Relaxed structures: ZnS0.8125Te0.1875/Zn0.4375Mg0.5625S on Zn0.4375Mg0.5625S(001)

Each layer is strained to the substrate's lattice, and an alloy is one quasirandom cell.

Bulk ZnS0.8125Te0.1875, strained in its (001) plane (ZnS0.8125Te0.1875), relaxed in r2SCAN+rVV10:
{"group": "Pmm2", "cell": {"a": 7.815, "b": 7.815, "c": 10.943}, "sites": [["S", "1a", 0, 0, 0.4371], ["S", "1a", 0, 0, 0.9386], ["S", "1b", 0, 0.5, 0.4382], ["S", "1b", 0, 0.5, 0.9373], ["S", "1c", 0.5, 0, 0.4373], ["S", "4i", 0.2391, 0.2463, 0.1917], ["S", "4i", 0.2401, 0.2467, 0.6831], ["Te", "1c", 0.5, 0, 0.937], ["Te", "1d", 0.5, 0.5, 0.4376], ["Te", "1d", 0.5, 0.5, 0.9366], ["Zn", "2e", 0.2279, 0, 0.8041], ["Zn", "2e", 0.2467, 0, 0.3164], ["Zn", "2f", 0.2288, 0.5, 0.3046], ["Zn", "2f", 0.2306, 0.5, 0.8005], ["Zn", "2g", 0, 0.2482, 0.0591], ["Zn", "2g", 0, 0.2489, 0.5552], ["Zn", "2h", 0.5, 0.2316, 0.5733], ["Zn", "2h", 0.5, 0.2502, 0.0875]]}

A superlattice of the two layers (14 Mg, 44 S, 4 Te and 34 Zn atoms), relaxed in r2SCAN:
96
Lattice="7.8149 0 0 0 7.8149 0 0 0 33.0112" pbc="T T T"
Zn 0.008 0.047 0.718
Zn 3.894 0.011 0.727
Zn 0.008 3.857 0.726
Zn 3.894 3.894 0.728
S 1.942 0.038 2.038
S 5.867 0.048 2.017
S 1.943 3.868 2.04
S 5.866 3.858 2.019
Zn 5.977 5.861 3.241
Zn 1.836 5.861 3.266
Zn 1.969 1.952 3.416
Zn 5.845 1.952 3.413
S 7.813 1.953 4.693
S 7.808 5.861 4.678
S 3.908 1.953 4.778
Te 3.913 5.861 4.766
Zn 7.814 0.002 5.997
Zn 7.814 3.905 5.997
Zn 3.908 0.138 6.253
Zn 3.908 3.768 6.253
S 1.866 0.021 7.427
S 5.95 0.021 7.429
S 1.867 3.886 7.428
S 5.95 3.885 7.43
Zn 1.811 5.861 8.731
Zn 6.012 5.861 8.73
Zn 1.787 1.953 8.754
Zn 6.03 1.953 8.754
S 0 1.952 10.224
Te 3.909 1.953 10.234
S 0.003 5.861 10.214
Te 3.912 5.862 10.232
Zn 0 0.012 11.543
Zn 0 3.894 11.54
Zn 3.912 3.91 11.897
Zn 3.912 7.813 11.899
S 1.846 0.022 13.013
S 5.973 0.018 13.023
S 1.845 3.884 13.009
S 5.974 3.889 13.019
Zn 1.75 5.859 14.267
Zn 6.068 5.859 14.293
Zn 1.887 1.956 14.368
Zn 5.933 1.956 14.374
S 3.908 1.962 15.598
Te 3.899 5.852 15.66
S 0.005 1.959 15.786
S 0.014 5.858 15.826
Zn 0.008 0.022 17.125
Zn 0.006 3.887 17.141
Mg 3.898 0.187 17.233
Mg 3.897 3.719 17.263
S 5.939 0.028 18.526
S 1.874 0.079 18.567
S 1.864 3.838 18.597
S 5.946 3.879 18.558
Zn 1.891 1.945 19.98
Mg 5.933 1.938 20.005
Mg 1.923 5.88 19.952
Mg 5.891 5.876 19.95
S 3.849 1.955 21.292
S 0.071 1.903 21.435
S 0.001 5.914 21.439
S 3.906 5.862 21.354
Zn 0.022 0.003 22.804
Mg 3.879 0.021 22.774
Mg 0.021 3.905 22.808
Mg 3.883 3.888 22.777
S 5.913 0.058 24.137
S 5.861 3.86 24.188
S 1.894 7.81 24.208
S 1.95 3.912 24.255
Zn 1.916 1.945 25.537
Zn 5.899 1.946 25.528
Mg 5.899 5.878 25.542
Zn 1.922 5.87 25.55
S 3.908 1.936 26.778
S 3.855 5.874 26.845
S 0 1.949 26.906
S 0.063 5.863 26.972
Mg 3.879 0.019 28.246
Mg 3.879 3.884 28.216
Zn 0.021 0.018 28.271
Zn 0.02 3.885 28.263
S 5.897 3.912 29.575
S 5.903 7.807 29.589
S 1.904 0.052 29.666
S 1.91 3.849 29.652
Zn 1.947 1.954 31.036
Mg 5.864 1.956 31.005
Mg 1.926 5.854 31.05
Mg 5.883 5.855 31.034
S 0.043 1.956 32.386
S 3.856 1.953 32.396
S 3.908 5.859 32.454
S 7.808 5.856 32.501
